Relaxed structures from a DFT study of CH3N(CH2)CHCHN(CH2)CH3 adsorbed on Ni-terminated δ-Ni2Si(100) (axes b < a < c)

They can include metastable forms and reference structures, such as a clean host or a free molecule. Learned potentials proposed many of the starting structures, and made any amorphous part.

A slab (C6H12N2Ni48Si24), relaxed in rev-vdW-DF2 with the first 32 atoms held:
92
Lattice="10.2355 0 0 -0.551 10.2207 0 0 0 22.5" pbc="T T F"
Ni 0.311 1.679 6
Ni 7.85 4.234 6
Ni 5.154 6.789 6
Ni 2.457 9.344 6
Ni 4.737 0.949 6.646
Ni 2.041 3.504 6.646
Ni 9.58 6.059 6.646
Ni 6.883 8.614 6.646
Si 9.008 0.055 6.872
Si 6.311 2.61 6.872
Si 3.615 5.165 6.872
Si 0.918 7.72 6.872
Si 2.542 1.332 7.232
Si -0.155 3.887 7.232
Si 7.384 6.443 7.232
Si 4.687 8.998 7.232
Ni 8.507 2.226 7.459
Ni 5.81 4.782 7.459
Ni 3.114 7.337 7.459
Ni 0.417 9.892 7.459
Ni 6.777 0.401 8.104
Ni 4.081 2.956 8.104
Ni 1.384 5.511 8.104
Ni 8.923 8.067 8.104
Ni 0.762 2.154 8.508
Ni 8.3 4.709 8.508
Ni 5.604 7.264 8.508
Ni 2.907 9.819 8.508
Ni 9.268 0.329 9.154
Ni 6.571 2.884 9.154
Ni 3.874 5.439 9.154
Ni 1.178 7.994 9.154
Si 4.986 1.223 9.307
Si 7.141 8.879 9.299
Si 2.296 3.78 9.357
Si 9.844 6.328 9.355
Si 8.738 2.473 9.778
Si 6.034 5.021 9.792
Si 3.335 7.571 9.796
Si 0.647 10.129 9.789
Ni 2.772 1.583 9.93
Ni 0.081 4.136 9.939
Ni 7.622 6.685 9.917
Ni 4.921 9.246 9.886
Ni 7.184 0.839 10.548
Ni 4.478 3.402 10.55
Ni 1.8 5.949 10.538
Ni 9.351 8.481 10.55
Ni 0.361 1.733 11.036
Ni 7.901 4.287 11.043
Ni 5.188 6.832 11.047
Ni 2.504 9.386 11.039
Ni 4.724 0.932 11.526
Ni 6.863 8.601 11.514
Ni 2.047 3.482 11.594
Ni 9.561 6.066 11.593
Si 6.255 2.551 12.126
Si 8.408 10.218 12.071
Ni 8.492 2.211 12.204
Ni 5.795 4.769 12.216
Si 7.376 6.453 12.243
Ni 3.079 7.306 12.23
Si 4.678 8.981 12.193
Ni 0.409 9.875 12.208
Si 2.553 1.326 12.268
Si -0.16 3.882 12.27
Si 3.557 5.085 12.311
Si 0.834 7.661 12.331
Ni 6.753 0.364 12.941
Ni 1.354 5.48 12.902
Ni 4.118 2.894 12.997
Ni 8.838 8.104 12.995
H 3.412 9.94 14.414
H 9.338 1.168 14.599
C 4.634 2.595 14.919
C 8.29 8.348 14.922
C 6.447 1.001 14.97
H 5.799 9.041 15.031
C 6.449 9.914 14.961
H 7.11 1.862 15.069
H 5.397 3.354 15.137
H 7.53 7.58 15.117
N 5.124 1.297 15.236
N 7.773 9.633 15.252
C 4.156 0.227 15.38
C 9.258 0.501 15.482
H 3.703 2.796 15.466
H 9.211 8.15 15.487
H 0.016 0.078 15.673
H 3.211 0.653 15.738
H 3.967 9.706 16.107
H 8.935 1.095 16.35

A slab (C6H12N2Ni48Si24), relaxed in rev-vdW-DF2 with the first 32 atoms held:
92
Lattice="10.2355 0 0 -0.551 10.2207 0 0 0 22.5" pbc="T T F"
Ni 0.311 1.679 6
Ni 7.85 4.234 6
Ni 5.154 6.789 6
Ni 2.457 9.344 6
Ni 4.737 0.949 6.646
Ni 2.041 3.504 6.646
Ni 9.58 6.059 6.646
Ni 6.883 8.614 6.646
Si 9.008 0.055 6.872
Si 6.311 2.61 6.872
Si 3.615 5.165 6.872
Si 0.918 7.72 6.872
Si 2.542 1.332 7.232
Si -0.155 3.887 7.232
Si 7.384 6.443 7.232
Si 4.687 8.998 7.232
Ni 8.507 2.226 7.459
Ni 5.81 4.782 7.459
Ni 3.114 7.337 7.459
Ni 0.417 9.892 7.459
Ni 6.777 0.401 8.104
Ni 4.081 2.956 8.104
Ni 1.384 5.511 8.104
Ni 8.923 8.067 8.104
Ni 0.762 2.154 8.508
Ni 8.3 4.709 8.508
Ni 5.604 7.264 8.508
Ni 2.907 9.819 8.508
Ni 9.268 0.329 9.154
Ni 6.571 2.884 9.154
Ni 3.874 5.439 9.154
Ni 1.178 7.994 9.154
Si 9.838 6.323 9.299
Si 7.132 8.888 9.307
Si 4.993 1.225 9.357
Si 2.305 3.773 9.355
Si 8.731 2.465 9.792
Si 6.032 5.016 9.796
Si 3.344 7.574 9.789
Si 0.648 10.139 9.778
Ni 2.778 1.581 9.939
Ni 0.083 4.13 9.918
Ni 7.617 6.691 9.886
Ni 4.918 9.248 9.93
Ni 4.496 3.394 10.538
Ni 1.812 5.926 10.55
Ni 9.329 8.504 10.548
Ni 7.175 0.846 10.55
Ni 0.362 1.732 11.043
Ni 7.885 4.277 11.047
Ni 5.201 6.831 11.039
Ni 2.506 9.399 11.036
Ni 9.56 6.045 11.514
Ni 6.87 8.597 11.526
Ni 4.743 0.927 11.594
Ni 2.022 3.511 11.594
Si 0.869 7.663 12.071
Si 8.4 10.217 12.127
Ni 8.492 2.214 12.216
Si -0.163 3.898 12.244
Ni 5.775 4.75 12.23
Si 7.375 6.426 12.193
Ni 3.105 7.319 12.208
Ni 0.402 9.877 12.204
Si 2.537 1.327 12.269
Si 6.254 2.529 12.312
Si 3.531 5.106 12.33
Si 4.699 8.991 12.268
Ni 4.05 2.925 12.902
Ni 8.898 8.029 12.941
Ni 6.814 0.338 12.997
Ni 1.3 5.549 12.995
H 6.089 7.397 14.408
H 1.235 8.848 14.601
C 7.328 0.034 14.92
C 0.758 5.797 14.923
H 8.502 6.483 15.031
C 9.149 7.358 14.961
C 8.593 8.664 14.969
H 8.089 0.795 15.14
H 0.001 5.027 15.122
H 9.254 9.527 15.069
N 7.269 8.958 15.236
N 0.239 7.082 15.25
C 6.301 7.887 15.379
H 6.396 0.234 15.467
H 1.681 5.603 15.486
C 1.17 8.172 15.479
H 2.168 7.753 15.65
H 5.364 8.309 15.761
H 6.673 7.133 16.086
H 0.856 8.756 16.357

A slab (C6H12N2Ni48Si24), relaxed in rev-vdW-DF2 with the first 32 atoms held:
92
Lattice="10.2355 0 0 -0.551 10.2207 0 0 0 22.5" pbc="T T F"
Ni 0.311 1.679 6
Ni 7.85 4.234 6
Ni 5.154 6.789 6
Ni 2.457 9.344 6
Ni 4.737 0.949 6.646
Ni 2.041 3.504 6.646
Ni 9.58 6.059 6.646
Ni 6.883 8.614 6.646
Si 9.008 0.055 6.872
Si 6.311 2.61 6.872
Si 3.615 5.165 6.872
Si 0.918 7.72 6.872
Si 2.542 1.332 7.232
Si -0.155 3.887 7.232
Si 7.384 6.443 7.232
Si 4.687 8.998 7.232
Ni 8.507 2.226 7.459
Ni 5.81 4.782 7.459
Ni 3.114 7.337 7.459
Ni 0.417 9.892 7.459
Ni 6.777 0.401 8.104
Ni 4.081 2.956 8.104
Ni 1.384 5.511 8.104
Ni 8.923 8.067 8.104
Ni 0.762 2.154 8.508
Ni 8.3 4.709 8.508
Ni 5.604 7.264 8.508
Ni 2.907 9.819 8.508
Ni 9.268 0.329 9.154
Ni 6.571 2.884 9.154
Ni 3.874 5.439 9.154
Ni 1.178 7.994 9.154
Si 9.839 6.319 9.29
Si 7.128 8.886 9.287
Si 4.992 1.229 9.366
Si 2.307 3.774 9.375
Si 8.733 2.47 9.784
Si 6.025 5.013 9.8
Si 3.342 7.569 9.794
Si 0.655 10.141 9.773
Ni 0.086 4.131 9.925
Ni 7.615 6.687 9.873
Ni 4.915 9.248 9.924
Ni 2.782 1.581 9.951
Ni 7.166 0.854 10.55
Ni 4.493 3.393 10.543
Ni 9.341 8.496 10.533
Ni 1.817 5.926 10.562
Ni 0.371 1.732 11.038
Ni 7.879 4.275 11.038
Ni 2.51 9.393 11.042
Ni 5.192 6.824 11.055
Ni 9.547 6.049 11.5
Ni 6.87 8.582 11.5
Ni 4.758 0.921 11.614
Ni 2.017 3.52 11.621
Si 8.966 0.009 11.992
Si 0.868 7.667 12.073
Ni 8.496 2.213 12.206
Ni 5.77 4.742 12.238
Si 7.369 6.421 12.18
Ni 3.101 7.315 12.232
Ni 0.407 9.874 12.207
Si 2.544 1.327 12.279
Si 6.263 2.511 12.347
Si -0.166 3.907 12.254
Si 4.697 8.982 12.254
Si 3.515 5.103 12.371
Ni 4.057 2.92 12.915
Ni 8.903 8.057 12.922
Ni 6.867 0.269 12.999
Ni 1.248 5.593 13.021
H 8.461 4.649 14.361
H 9.516 1.414 14.458
C 6.839 9.788 14.843
C 0.675 6.25 14.874
C 8.685 7.366 14.87
C 9.083 8.739 14.894
H 6.408 8.784 14.912
H 1.151 7.228 15.006
H 7.642 7.143 15.104
H -0.11 8.976 15.114
N 9.53 6.293 15.173
N 8.214 9.788 15.188
C 8.846 5.02 15.333
C 9.374 0.868 15.417
H 6.843 0.281 15.478
H 1.17 5.485 15.491
H 9.549 4.278 15.733
H 0.112 0.747 15.908
H 8 5.134 16.025
H 8.71 1.465 16.058
